Relaxed point defects in TaVO5 (P4/n)

Each is one defect in a periodic cell, named by the atoms that it adds and removes. Nearby atoms may have rearranged, and its site needn't be the most stable one. Unless it was free, the lattice is the bulk crystal's, which may come from another functional.

One O vacancy (O39Ta8V8, charge +2), loosely relaxed in r2SCAN:
55
Lattice="-6.7489 -6.7489 0 6.7489 -6.7489 0 0 -6.7489 7.9782" pbc="T T T"
Ta -1.685 -8.436 0.846
Ta 5.066 -8.432 0.846
O -1.476 -10.413 1.039
O -3.66 -8.669 1.022
O 3.089 -8.638 1.032
O 0.288 -8.202 1.033
O -1.897 -6.463 1.042
O 4.832 -6.455 1.031
O 1.696 -5.063 0.987
O -1.451 -3.657 1.027
O 0.289 -1.468 1.045
V -1.679 -11.814 1.989
V -5.05 -8.428 1.981
V 1.686 -8.441 1.981
V -1.691 -5.053 1.979
O 1.94 -13.697 2.846
O -0.194 -12.051 2.845
O 1.455 -9.925 2.838
O 3.586 -11.567 2.858
O -5.268 -9.843 2.934
O 1.896 -7.028 2.941
O -0.279 -5.266 2.937
Ta 1.692 -5.062 2.891
O -3.092 -11.603 2.951
O -1.698 -8.441 3.023
O 5.05 -8.436 3.023
Ta 1.694 -11.812 3.29
Ta -1.688 -15.188 4.848
Ta -1.687 -8.436 4.849
O -5.063 -11.803 4.869
O 0.296 -14.999 5.071
O -1.886 -13.204 5.061
O 1.695 -11.803 5.073
O -1.493 -10.421 5.068
O 5.267 -10.42 5.063
O -3.672 -8.646 5.063
O 3.076 -8.63 5.068
O 0.294 -8.236 5.066
O -1.885 -6.454 5.067
V 1.69 -15.201 6.041
V -1.7 -11.814 6.037
V 5.073 -11.81 6.038
V 1.685 -8.423 6.042
Ta -5.061 -11.809 6.643
O -0.227 -18.762 6.991
O 1.492 -16.643 7.013
O -1.695 -15.186 7.002
O 1.903 -13.773 6.96
O -4.863 -13.727 7.003
O -0.272 -12.026 6.959
O -3.143 -11.616 7.003
O 3.648 -11.59 6.959
O 1.471 -9.845 6.971
O -1.694 -8.434 7.003
Ta 1.685 -11.809 7.099

One Ta vacancy (O40Ta7V8, charge -5), loosely relaxed in r2SCAN:
55
Lattice="-6.7489 -6.7489 0 6.7489 -6.7489 0 0 -6.7489 7.9782" pbc="T T T"
O 1.701 -11.82 0.791
Ta -1.687 -8.434 0.84
Ta 5.062 -8.436 0.84
O -3.622 -8.78 1.022
O 3.146 -8.791 1.045
O 0.242 -8.092 1.05
O -2.039 -6.52 1.05
O 4.72 -6.508 1.046
O 1.721 -5.068 1.007
O -1.335 -3.618 1.036
O -1.335 -10.347 1.064
O 0.226 -1.338 1.059
V -1.697 -11.811 1.991
V -5.058 -8.449 1.983
V 1.69 -8.429 1.988
V -1.677 -5.059 1.982
O -0.262 -5.409 2.947
O -0.48 -12.15 2.976
O -3.098 -11.47 2.977
O 3.865 -11.461 2.973
O -5.401 -9.859 2.958
O 1.347 -9.643 2.974
O -1.706 -8.43 3.03
O 5.05 -8.444 3.031
O -4.713 -7.236 2.968
O 2.036 -7.023 2.964
Ta 1.692 -5.065 2.992
Ta -1.685 -15.188 4.847
Ta -1.688 -8.428 4.847
O -5.053 -11.816 4.903
O 0.265 -14.87 5.045
O -1.37 -10.381 5.044
O 3.108 -8.756 5.047
O -1.989 -13.239 5.061
O 5.36 -10.388 5.069
O -3.639 -8.732 5.062
O 0.262 -8.134 5.055
O -2.004 -6.48 5.059
O 1.756 -11.823 5.193
V 1.685 -15.158 5.969
V -1.668 -11.806 5.954
V 5.028 -11.808 5.981
V 1.686 -8.462 5.962
O -0.308 -18.867 6.877
O 1.373 -16.565 6.873
O -4.753 -13.807 6.867
Ta 1.684 -11.807 6.95
O -3.064 -11.496 6.871
O -1.69 -15.186 6.963
O 1.955 -13.837 7.011
O -0.335 -12.085 6.985
Ta -5.064 -11.81 7.017
O 3.716 -11.522 7.03
O 1.391 -9.788 6.996
O -1.693 -8.436 6.963

One Ta vacancy (O40Ta7V8, charge -4, atomic moments summing to 0.9 μB), loosely relaxed in r2SCAN:
55
Lattice="-6.7489 -6.7489 0 6.7489 -6.7489 0 0 -6.7489 7.9782" pbc="T T T"
Ta -1.685 -8.438 0.834
Ta 5.062 -8.443 0.834
O 1.743 -11.804 0.85
O 1.594 -5.025 0.949
O -1.341 -10.354 1.045
O -3.623 -8.765 1.017
O 3.141 -8.784 1.041
O 0.248 -8.102 1.037
O -2.034 -6.516 1.044
O 4.72 -6.507 1.034
O -1.359 -3.629 1.021
O 0.228 -1.345 1.051
V -1.687 -11.815 1.973
V -5.058 -8.441 1.976
V 1.689 -8.432 1.982
V -1.683 -5.064 1.972
O -3.124 -11.482 2.929
O -5.383 -9.873 2.934
O 2.028 -6.991 2.929
O -0.245 -5.393 2.923
O 2.024 -13.978 2.971
O -0.474 -12.147 2.963
O 3.869 -11.482 2.995
O 1.356 -9.638 2.98
O 5.061 -8.459 3.027
O -1.7 -8.428 3.027
Ta 1.699 -5.062 3.079
Ta -1.679 -15.192 4.842
Ta -1.677 -8.438 4.842
O -5.078 -11.798 4.936
O -1.969 -13.242 5.041
O -1.377 -10.389 5.028
O 3.109 -8.74 5.038
O 0.281 -14.898 5.052
O 5.356 -10.406 5.082
O -3.64 -8.722 5.062
O 0.273 -8.141 5.058
O -1.975 -6.474 5.067
O 1.644 -11.797 5.194
V -1.661 -11.813 5.946
V 1.694 -15.169 5.983
V 5.051 -11.817 6.004
V 1.697 -8.453 5.969
O -0.293 -18.86 6.917
O 1.395 -16.571 6.896
O -4.753 -13.792 6.878
O -3.071 -11.512 6.854
O -1.691 -15.185 6.958
O 1.965 -13.813 7.002
O -0.333 -12.086 6.975
Ta 1.697 -11.814 7.003
O 3.69 -11.546 7.02
O 1.425 -9.792 6.988
O -1.692 -8.445 6.958
Ta -5.049 -11.813 7.083

One V vacancy (O40Ta8V7, charge -5), relaxed in r2SCAN:
55
Lattice="-6.7489 -6.7489 0 6.7489 -6.7489 0 0 -6.7489 7.9782" pbc="T T T"
O 1.694 -11.863 0.938
O 3.241 -8.914 0.899
Ta 4.932 -8.461 0.86
Ta -1.557 -8.409 0.862
O 0.131 -7.949 0.894
O 1.7 -5.014 0.939
O -1.342 -10.414 1.038
O -3.678 -8.702 1.011
O 4.714 -6.455 1.034
O -1.299 -3.7 1.049
O 0.301 -1.416 1.041
O -2.078 -6.422 1.053
V -1.689 -11.811 1.982
V -5.054 -8.435 1.994
V -1.69 -5.059 2.002
O -0.323 -12.198 2.926
O -3.044 -11.429 2.946
O -0.291 -5.405 2.942
O 1.967 -13.801 2.963
O 3.67 -11.466 2.96
O -5.321 -9.822 2.958
O -1.744 -8.436 3.046
O 5.104 -8.439 3.048
Ta 1.664 -11.68 3.123
O 1.214 -9.989 3.082
O 2.162 -6.885 3.096
Ta 1.715 -5.193 3.124
Ta -1.685 -15.193 4.887
Ta -1.684 -8.434 4.884
O -1.96 -13.21 5.04
O 1.713 -11.89 5.04
O -5.084 -11.721 5.04
O -1.406 -10.416 5.037
O 5.37 -10.426 5.031
O 3.099 -8.755 4.976
O 0.275 -8.13 4.965
O -1.99 -6.454 5.035
O 0.287 -14.907 5.127
O -3.656 -8.729 5.139
V 1.686 -8.439 5.884
V -1.691 -11.811 5.983
V 5.056 -11.811 5.982
V 1.687 -15.188 6.078
O -4.784 -13.781 6.825
O 1.398 -9.839 6.833
O -0.303 -18.86 6.932
O -1.771 -15.212 6.924
O -0.294 -12.087 6.93
O -3.086 -11.533 6.929
O 3.67 -11.502 6.933
O -1.602 -8.412 6.925
O 1.37 -16.596 6.997
O 2 -13.771 6.984
Ta -5.07 -11.81 7.077
Ta 1.688 -11.811 7.078

One V vacancy (O40Ta8V7, charge -4, atomic moments summing to 0.8 μB), loosely relaxed in r2SCAN:
55
Lattice="-6.7489 -6.7489 0 6.7489 -6.7489 0 0 -6.7489 7.9782" pbc="T T T"
Ta -1.545 -8.395 0.826
O 0.145 -7.949 0.808
O 1.702 -11.865 0.938
Ta 5.083 -8.417 0.889
O 1.699 -5.026 0.933
O -1.322 -10.392 1.039
O -3.682 -8.72 1.046
O -2.083 -6.426 1.041
O 4.805 -6.438 1.026
O 0.277 -1.409 1.041
O 3.173 -8.703 1.074
O -1.386 -3.668 1.056
V -1.669 -11.78 1.987
V -5.04 -8.455 2.019
V -1.698 -5.072 2.001
O -3.042 -11.428 2.931
O -0.289 -5.408 2.917
O 1.961 -13.829 2.978
O -0.315 -12.156 2.952
O 3.679 -11.515 2.98
O -5.329 -9.845 2.957
O -1.713 -8.425 3.015
O 5.072 -8.437 3.032
O 2.186 -6.919 2.993
Ta 1.662 -11.666 3.126
O 1.282 -9.96 3.067
Ta 1.727 -5.233 3.109
Ta -1.721 -8.445 4.826
Ta -1.727 -15.198 4.887
O -1.955 -13.212 5.029
O 1.708 -11.872 5.039
O -5.067 -11.793 5.026
O -1.405 -10.403 5.039
O 5.338 -10.428 5.016
O 3.061 -8.734 4.956
O 0.255 -14.933 5.137
O -3.667 -8.731 5.068
O 0.216 -8.131 5.069
O -1.989 -6.48 5.066
V 1.676 -8.445 5.917
V 1.687 -15.188 6.036
V -1.683 -11.814 5.975
V 5.054 -11.811 5.981
O -0.29 -18.832 6.921
O -1.819 -15.218 6.904
O -4.775 -13.803 6.872
O 2.034 -13.786 6.946
O -0.291 -12.086 6.929
O -3.074 -11.547 6.925
O 3.678 -11.508 6.944
O 1.412 -9.842 6.866
O 1.471 -16.594 6.988
O -1.765 -8.475 7.012
Ta -5.059 -11.827 7.075
Ta 1.694 -11.825 7.076

One interstitial O atom (O41Ta8V8, charge -2), loosely relaxed in r2SCAN:
57
Lattice="-6.7489 -6.7489 0 6.7489 -6.7489 0 0 -6.7489 7.9782" pbc="T T T"
Ta -1.772 -8.506 0.91
Ta 5.023 -8.303 0.894
O 1.747 -5.09 0.929
O 1.52 -11.847 0.953
O 3.037 -8.519 1.045
O 0.274 -1.34 1.04
O -1.333 -10.445 1.115
O -3.744 -8.906 1.059
O 0.195 -8.116 1.08
O 4.88 -6.34 1.133
O -2.261 -6.747 1.343
O -1.485 -3.353 1.314
V -1.591 -5.102 1.645
V -5.105 -8.445 1.993
V 1.623 -8.38 1.996
V -1.618 -11.756 2.161
O 3.668 -11.52 2.608
O -0.281 -5.345 2.747
O 1.97 -13.786 2.92
O -5.458 -9.831 2.946
O 1.424 -9.817 2.892
O -3.121 -11.513 2.996
O 1.874 -7.012 3
O -0.22 -12.004 3.118
Ta 1.855 -11.783 3.075
O -1.729 -8.677 3.083
O 4.985 -8.189 3.085
Ta 1.658 -5.036 3.102
Ta -1.758 -15.134 4.894
O -5.121 -11.776 4.931
O 2.201 -11.706 4.869
O 5.217 -10.382 4.946
Ta -1.756 -8.51 4.898
O -1.984 -6.507 4.942
O -3.74 -8.728 5.019
O 3.018 -8.704 5.035
O 0.221 -8.222 5.045
O 0.209 -14.908 5.1
O -2.087 -13.236 5.275
O -1.548 -10.393 5.312
V 5.031 -11.828 5.865
V 1.639 -15.199 6.006
O 0.18 -12.223 5.997
V 1.622 -8.464 5.989
V -1.512 -11.891 6.219
O -0.314 -18.813 6.76
O -4.88 -13.804 6.919
O 2.007 -13.816 6.937
O 1.374 -9.886 6.931
O 1.36 -16.579 6.974
O -3.188 -11.573 7.018
O 3.733 -11.586 6.998
O -1.766 -8.305 7.034
O -1.766 -15.264 7.05
Ta -5.029 -11.806 7.11
Ta 1.799 -11.824 7.063
O -0.924 -12.014 7.962

One interstitial O atom (O41Ta8V8, charge -1, atomic moments summing to 0.9 μB), loosely relaxed in r2SCAN:
57
Lattice="-6.7489 -6.7489 0 6.7489 -6.7489 0 0 -6.7489 7.9782" pbc="T T T"
Ta -1.739 -8.471 0.844
Ta 5.012 -8.263 0.865
O 1.569 -11.896 0.966
O 3.01 -8.344 1.033
O -2.043 -6.589 0.968
O 4.857 -6.313 1.047
O 1.794 -5.167 0.97
O 0.241 -1.441 0.996
O -1.374 -10.411 1.136
O -3.702 -8.771 1.054
O 0.226 -8.145 1.058
O -1.838 -3.331 1.438
V -1.653 -5.054 1.743
V -5.122 -8.465 1.971
V 1.63 -8.374 2.006
V -1.654 -11.759 2.122
O -0.298 -5.296 2.727
O 3.676 -11.805 2.79
O 1.543 -9.872 2.839
O -5.426 -9.867 2.897
O 1.848 -13.842 2.959
O -3.114 -11.532 3.033
O -1.711 -8.534 3.035
O -0.258 -12.026 3.063
Ta 1.77 -11.833 3.111
O 5.039 -8.125 3.063
O 1.806 -7.026 3.068
Ta 1.689 -5.065 3.128
Ta -1.699 -15.098 4.871
O 1.872 -11.758 4.926
O 5.214 -10.388 4.896
Ta -1.722 -8.484 4.86
O -5.155 -11.761 4.952
O -3.664 -8.852 4.974
O 3.063 -8.693 5.031
O 0.262 -8.316 5.024
O -1.918 -6.523 4.986
O 0.267 -14.971 5.108
O -2.022 -13.207 5.249
O -1.386 -10.451 5.252
V 5.021 -11.79 5.865
V 1.732 -15.228 5.981
V 1.666 -8.488 5.98
V -1.621 -11.816 6.25
O 0.002 -12.634 6.581
O -0.338 -18.725 6.842
O 2.182 -13.828 6.818
O -4.906 -13.793 6.887
O 3.679 -11.58 6.899
O 1.433 -9.915 6.933
O 1.463 -16.573 7.017
O -1.74 -15.338 7.001
O -3.195 -11.585 6.968
O -1.758 -8.374 7.014
Ta 1.71 -11.857 7.113
Ta -5.122 -11.814 7.122
O -0.843 -11.334 7.947

One interstitial Ta atom (O40Ta9V8, charge +5), loosely relaxed in r2SCAN:
57
Lattice="-6.7489 -6.7489 0 6.7489 -6.7489 0 0 -6.7489 7.9782" pbc="T T T"
O 1.644 -11.893 0.831
Ta 3.101 -10.586 0.794
O -1.3 -10.451 0.835
Ta -1.611 -8.537 0.83
Ta 5.286 -8.371 0.891
O -3.551 -8.544 1.025
O 4.808 -6.478 0.989
O 1.808 -5.108 1.049
O 0.415 -1.462 1.003
O 3.099 -8.648 1.126
O 0.315 -7.989 1.086
O -1.738 -3.694 1.171
O -1.798 -6.517 1.508
V -1.656 -11.794 1.865
V -4.924 -8.348 2.01
V 1.608 -8.277 2.113
V -1.685 -5.304 2.601
O 3.342 -11.325 2.674
O 1.355 -9.86 2.723
O -0.362 -12.114 2.93
O -2.966 -11.448 2.893
O 1.98 -13.709 3.015
O -5.086 -9.739 2.954
O -1.631 -8.719 3.001
O 5.166 -8.365 3.013
O -0.091 -4.954 2.954
O 1.926 -6.942 3.113
Ta 1.879 -4.94 3.075
Ta 1.488 -11.864 3.277
O -1.959 -6.303 4.327
Ta -1.669 -15.156 4.838
Ta -1.669 -8.597 4.807
O 3.102 -8.745 4.949
O -4.919 -11.673 4.994
O 5.142 -10.443 4.967
O 0.272 -8.289 5.049
O 0.304 -15.252 5.138
O -1.941 -13.215 5.087
O 1.539 -11.789 5.057
O -1.52 -10.491 5.134
O -3.619 -8.555 5.099
V 4.925 -11.922 5.706
V 1.722 -8.571 5.937
V 1.725 -15.291 6.081
V -1.697 -11.884 6.11
O 6.346 -12.295 6.652
Ta -5.301 -12.077 6.813
O 3.601 -11.878 6.752
O -4.747 -13.873 6.859
O -1.655 -15.111 7.002
O 1.79 -13.862 6.965
O 1.55 -9.92 6.977
O -1.674 -8.456 7.04
O -0.315 -12.08 7.052
O 1.777 -16.731 7.192
Ta 1.662 -11.871 7.194
O -3.115 -11.665 7.188

One interstitial Ta atom (O40Ta9V8, charge +4, atomic moments summing to 0.9 μB), loosely relaxed in r2SCAN:
57
Lattice="-6.7489 -6.7489 0 6.7489 -6.7489 0 0 -6.7489 7.9782" pbc="T T T"
O 1.676 -11.907 0.84
Ta 3.137 -10.589 0.81
Ta -1.634 -8.5 0.822
O -1.341 -10.429 0.854
Ta 5.28 -8.355 0.868
O -3.581 -8.575 0.995
O 4.811 -6.468 1.015
O 1.8 -5.115 1.042
O 0.412 -1.454 1.007
O 3.103 -8.641 1.113
O 0.299 -7.978 1.076
O -1.716 -3.646 1.094
O -1.9 -6.55 1.444
V -1.678 -11.773 1.893
V -4.922 -8.342 2.005
V 1.602 -8.273 2.094
V -1.701 -5.349 2.579
O 3.34 -11.265 2.686
O 1.336 -9.84 2.717
O -0.353 -12.064 2.944
O -2.993 -11.469 2.897
O 2.006 -13.697 3.008
O -5.053 -9.719 2.96
O -1.647 -8.722 3
O 5.171 -8.377 3.006
O 1.918 -6.952 3.105
O -0.076 -4.917 3.062
Ta 1.785 -4.94 3.083
Ta 1.508 -11.854 3.266
O -1.919 -6.367 4.399
Ta -1.668 -15.175 4.828
Ta -1.673 -8.558 4.799
O 3.103 -8.751 4.935
O -4.877 -11.679 5.018
O 5.12 -10.457 4.99
O 0.283 -8.317 5.036
O 0.305 -15.28 5.134
O -1.922 -13.227 5.076
O 1.562 -11.787 5.052
O -3.626 -8.585 5.107
O -1.529 -10.474 5.155
V 4.944 -11.946 5.727
V 1.728 -8.585 5.929
V 1.721 -15.311 6.085
V -1.693 -11.885 6.097
O 6.377 -12.277 6.681
Ta -5.268 -12.079 6.819
O 3.608 -11.915 6.767
O -4.743 -13.892 6.854
O -1.663 -15.117 6.986
O 1.779 -13.874 6.959
O -0.305 -12.08 7.034
O 1.562 -9.93 6.973
O -1.66 -8.378 7.011
O 1.778 -16.733 7.207
Ta 1.672 -11.883 7.191
O -3.106 -11.674 7.178

One interstitial V atom (O40Ta8V9, charge +5), loosely relaxed in r2SCAN:
57
Lattice="-6.7489 -6.7489 0 6.7489 -6.7489 0 0 -6.7489 7.9782" pbc="T T T"
Ta -1.664 -8.456 0.749
O -1.524 -3.655 0.941
O 1.776 -11.801 1.041
O -1.539 -10.372 1.029
O 3.119 -8.571 0.98
Ta 5.078 -8.383 0.965
O 4.945 -6.43 0.953
O 1.688 -5.055 0.988
O 0.289 -1.555 1.048
O -3.599 -8.485 1.059
O 0.265 -8.316 1.105
O -1.727 -6.404 1.102
V -1.622 -11.81 1.933
V -5.041 -8.425 2.007
V 1.732 -8.446 1.988
Ta 1.646 -5.059 2.839
O -0.259 -11.961 2.902
O 1.887 -7.027 2.939
O 1.799 -13.779 2.976
O 3.699 -11.85 3.01
O -3.03 -11.708 3.011
O -5.161 -9.865 2.963
O 1.671 -9.863 2.967
O 5.04 -8.439 2.951
O -1.74 -7.942 3.066
V -1.735 -6.153 3.052
O -0.263 -5.284 3.105
Ta 1.701 -11.798 3.157
Ta -1.68 -15.194 4.808
O -1.934 -13.197 4.942
O -4.567 -11.797 4.912
V -2.786 -11.761 4.942
O -1.716 -10.403 4.884
O 0.252 -15.006 4.996
O 1.724 -11.799 5.023
O 3.108 -8.593 5.04
O -3.66 -8.487 5.046
O 0.264 -8.35 4.998
O -1.828 -6.405 4.968
O 5.197 -10.403 5.077
Ta -1.676 -8.491 5.12
V 1.655 -15.155 5.979
V 1.692 -8.432 5.975
V 5.063 -11.755 6.061
O 1.55 -16.622 6.881
O -1.667 -15.083 6.93
O -4.912 -13.727 6.885
O -3.039 -11.66 6.881
O -0.258 -18.707 6.955
O 1.752 -13.75 6.962
O -0.289 -11.896 7.003
Ta 1.735 -11.784 6.994
O 3.687 -11.638 7.048
O 1.545 -9.829 6.964
O -1.661 -8.412 6.984
Ta -5.09 -11.798 7.225
V -1.634 -11.765 7.971

One interstitial V atom (O40Ta8V9, charge +4, atomic moments summing to 0.9 μB), loosely relaxed in r2SCAN:
57
Lattice="-6.7489 -6.7489 0 6.7489 -6.7489 0 0 -6.7489 7.9782" pbc="T T T"
Ta -1.658 -8.463 0.761
Ta 5.074 -8.372 0.922
O -1.476 -3.64 0.91
O 1.758 -11.799 1.028
O 3.115 -8.629 0.994
O 4.847 -6.42 0.982
O 1.727 -5.054 0.998
O 0.284 -1.473 1.046
O -1.433 -10.369 1.056
O -3.598 -8.561 1.059
O 0.273 -8.212 1.1
O -1.814 -6.406 1.084
V -1.626 -11.806 1.957
V -5.044 -8.417 1.997
V 1.728 -8.431 1.99
O -0.267 -12.062 2.913
O -5.235 -9.853 2.942
O 5.054 -8.46 2.946
O 1.968 -7.022 2.938
Ta 1.614 -5.056 2.906
O 1.872 -13.776 2.962
O 3.672 -11.77 3.014
O -3.033 -11.617 3.01
O 1.566 -9.855 2.951
V -1.808 -6.148 3.031
O -1.751 -7.968 3.069
O -0.247 -5.355 3.063
Ta 1.69 -11.786 3.184
Ta -1.668 -15.205 4.794
O -2.004 -13.237 4.947
O -4.635 -11.77 4.921
V -2.797 -11.766 4.937
O -1.658 -10.388 4.896
O 0.26 -14.943 5.008
O 1.696 -11.791 5.031
O 3.119 -8.688 5.047
O 0.282 -8.291 5.022
O -1.878 -6.4 4.961
O 5.311 -10.41 5.061
O -3.661 -8.545 5.053
Ta -1.656 -8.523 5.075
V 1.663 -15.155 5.983
V 5.083 -11.765 6.032
V 1.715 -8.441 5.986
O -0.253 -18.791 6.947
O 1.495 -16.616 6.889
O -1.663 -15.121 6.943
O -4.824 -13.736 6.883
O -3.043 -11.603 6.877
O 1.837 -13.747 6.958
O -0.271 -11.964 7.03
O 3.702 -11.559 7.004
O 1.499 -9.829 6.977
O -1.671 -8.374 6.98
Ta 1.753 -11.785 7.055
Ta -5.092 -11.802 7.208
V -1.64 -11.765 7.96

O in place of one Ta atom (O41Ta7V8, charge -1), loosely relaxed in r2SCAN:
56
Lattice="-6.7489 -6.7489 0 6.7489 -6.7489 0 0 -6.7489 7.9782" pbc="T T T"
Ta -1.734 -8.477 0.817
Ta 4.991 -8.413 0.826
O 2.225 -11.761 0.914
O 0.191 -8.075 0.918
O 4.646 -6.518 0.983
O 1.678 -5.074 1.022
O -1.675 -3.724 1.039
O 0.17 -1.453 0.991
O -1.488 -10.352 1.071
O -3.682 -8.677 1.051
O 3.045 -8.678 1.114
O -2.067 -6.441 1.054
V -1.786 -11.845 1.977
V -5.135 -8.448 1.983
V 1.56 -8.386 1.962
V -1.9 -5.073 2.009
O -0.489 -12.16 2.836
O -5.428 -9.884 2.935
O 1.227 -9.665 2.913
O -0.464 -5.25 2.86
O 1.869 -13.962 2.994
O -3.197 -11.591 3.033
O 5.085 -8.544 3.006
O -1.672 -8.325 3.007
O 1.747 -6.974 2.973
Ta 1.644 -5.043 3.204
O 2.208 -11.675 3.459
O 3.601 -11.565 3.527
O 1.703 -11.714 4.606
Ta -1.656 -15.224 4.83
Ta -1.653 -8.441 4.825
O -1.835 -13.265 4.947
O -1.317 -10.395 4.891
O -5.223 -11.798 5.015
O -3.619 -8.724 4.969
O 3.109 -8.711 4.951
O 0.308 -14.989 5.084
O 5.447 -10.43 5.137
O 0.307 -8.187 5.093
O -1.78 -6.467 5.171
V -1.577 -11.811 5.822
V 1.754 -15.198 5.956
V 1.749 -8.431 5.959
V 5.19 -11.805 6.118
O -2.996 -11.557 6.687
O 2.037 -13.704 6.797
O -0.156 -12.041 6.796
O -4.733 -13.787 6.904
O 3.687 -11.537 6.924
O 1.519 -9.892 6.863
O 1.558 -16.557 6.959
O -1.788 -15.18 6.955
O -1.771 -8.536 6.967
O -0.21 -18.762 7.166
Ta -4.945 -11.801 7.184
Ta 1.75 -11.809 7.239

O in place of one Ta atom (O41Ta7V8, charge -3), loosely relaxed in r2SCAN:
56
Lattice="-6.7489 -6.7489 0 6.7489 -6.7489 0 0 -6.7489 7.9782" pbc="T T T"
Ta -1.612 -8.421 0.828
Ta 5.169 -8.39 0.832
O 1.232 -11.9 0.884
O -3.528 -8.894 0.869
O 3.223 -8.592 0.918
O 1.674 -5.11 0.909
O -1.325 -3.578 1.016
O -1.205 -10.39 1.125
O 0.303 -8.1 1.081
O -1.976 -6.542 1.066
O 5.059 -6.391 1.125
O 0.331 -1.399 1.112
V -4.895 -8.521 1.91
V 1.803 -8.375 1.947
V -1.632 -5.039 1.95
V -1.49 -11.755 2.109
O -3.006 -11.53 2.849
O -4.432 -7.313 2.849
O 3.879 -11.476 2.909
O -5.212 -9.913 2.923
O 1.587 -9.653 2.879
O -0.199 -5.355 2.933
O -1.715 -8.541 3.022
O 4.996 -8.355 3.021
O 2.115 -6.982 2.971
Ta 1.715 -5.085 3.134
O -0.413 -12.04 3.502
O 1.046 -12.155 3.747
Ta -1.719 -15.16 4.838
Ta -1.716 -8.44 4.837
O 0.253 -14.902 4.936
O 5.288 -10.372 4.95
O -2.034 -6.488 4.909
O -5.016 -11.797 4.962
O 1.329 -11.656 5.015
O 0.254 -8.224 4.955
O 3.083 -8.759 5.127
O -3.682 -8.707 5.104
O -2.139 -13.238 5.189
O -1.609 -10.392 5.215
V 4.948 -11.805 5.825
V 1.614 -15.186 5.95
V 1.625 -8.467 5.965
V -1.829 -11.827 6.121
O 6.335 -12.08 6.742
O 3.542 -11.55 6.793
O 1.316 -16.573 6.913
O -4.907 -13.798 6.878
O 1.838 -13.761 6.865
O -1.559 -15.226 6.959
O -0.412 -12.095 7.035
O 1.303 -9.821 6.978
O -1.586 -8.296 6.963
Ta -5.192 -11.81 7.149
Ta 1.585 -11.788 7.076
O -3.196 -11.571 7.131

O in place of one Ta atom (O41Ta7V8, charge -5), loosely relaxed in r2SCAN:
56
Lattice="-6.7489 -6.7489 0 6.7489 -6.7489 0 0 -6.7489 7.9782" pbc="T T T"
O 1.727 -11.821 0.794
Ta 5.098 -8.522 0.808
Ta -1.664 -8.397 0.823
O 0.295 -1.538 0.934
O -3.576 -8.831 1.043
O 3.161 -8.723 1.021
O 0.272 -8.025 0.971
O -2.038 -6.496 0.992
O 1.595 -5.055 0.997
O -1.349 -3.703 0.99
O -1.162 -10.276 1.137
O 5.013 -6.596 1.112
V -1.696 -11.772 1.87
V -5.042 -8.5 1.945
V 1.686 -8.408 1.933
V -1.706 -5.086 1.98
O -3.142 -11.5 2.691
O 1.905 -13.946 2.856
O 3.798 -11.489 2.915
O 1.323 -9.659 2.865
O 2.003 -7.006 2.937
O -5.379 -9.882 2.973
O 5.095 -8.56 2.99
O -1.708 -8.296 2.988
O -0.296 -5.409 3.008
O -0.496 -12.041 3.08
Ta 1.597 -5.084 3.065
O -0.054 -12.019 4.392
Ta -1.745 -15.221 4.81
Ta -1.747 -8.386 4.812
O -4.945 -11.795 4.889
O -1.775 -10.32 4.932
O 3.032 -8.762 4.938
O -3.745 -8.524 4.944
O -2.139 -13.322 4.981
O 0.234 -8.288 5.01
O 0.206 -14.891 5.055
O 5.217 -10.377 5.167
O -1.874 -6.506 5.206
O 2.945 -11.667 5.539
V -1.574 -11.847 5.766
V 1.644 -15.12 5.945
V 1.666 -8.473 5.913
V 4.758 -11.764 6.12
O -0.314 -18.706 6.798
O -4.824 -13.814 6.823
O -0.15 -11.973 6.759
O -3.002 -11.665 6.784
O 1.503 -16.548 6.856
O 1.477 -9.835 6.937
O -1.726 -8.513 6.945
O -1.74 -15.178 6.96
O 1.905 -13.759 6.956
Ta -5.071 -11.811 7.024
Ta 1.87 -11.771 7.124
O 3.863 -11.604 7.694

O in place of one Ta atom (O41Ta7V8, charge -2, atomic moments summing to 0.9 μB), loosely relaxed in r2SCAN:
56
Lattice="-6.7489 -6.7489 0 6.7489 -6.7489 0 0 -6.7489 7.9782" pbc="T T T"
Ta -1.626 -8.403 0.824
Ta 5.163 -8.419 0.828
O 1.175 -11.902 0.918
O -3.544 -8.864 0.878
O 3.218 -8.566 0.917
O 1.697 -5.097 1.008
O -1.323 -3.599 1.012
O -1.237 -10.399 1.104
O 0.295 -8.096 1.074
O -1.948 -6.525 1.079
O 5.051 -6.385 1.073
O 0.323 -1.43 1.143
V -4.897 -8.519 1.944
V 1.796 -8.348 1.946
V -1.616 -5.038 1.985
V -1.489 -11.776 2.057
O -2.962 -11.57 2.854
O 3.866 -11.483 2.901
O 1.584 -9.633 2.864
O -4.472 -7.299 2.884
O -5.161 -9.918 2.967
O -1.73 -8.547 3.023
O 4.982 -8.349 3.02
O 2.096 -6.973 2.996
O -0.189 -5.32 3.003
Ta 1.721 -5.082 3.218
O -0.362 -12.101 3.503
O 1.111 -12.012 3.544
O 1.503 -11.663 4.708
Ta -1.734 -15.153 4.839
Ta -1.73 -8.445 4.839
O 0.25 -14.933 4.936
O 0.245 -8.233 4.948
O -2.049 -6.495 4.917
O -4.97 -11.793 5.032
O 5.234 -10.364 4.96
O -3.696 -8.718 5.124
O 3.056 -8.715 5.118
O -2.139 -13.217 5.171
O -1.641 -10.413 5.2
V 4.937 -11.81 5.833
V 1.601 -15.204 5.964
V 1.605 -8.458 5.971
V -1.841 -11.83 6.128
O 6.335 -12.06 6.729
O 1.824 -13.723 6.823
O 3.516 -11.569 6.799
O 1.317 -16.573 6.944
O -4.955 -13.811 6.921
O -0.345 -12.093 6.947
O 1.303 -9.9 6.885
O -1.582 -15.196 6.958
O -1.571 -8.328 6.962
Ta -5.193 -11.817 7.185
Ta 1.601 -11.813 7.223
O -3.191 -11.602 7.17
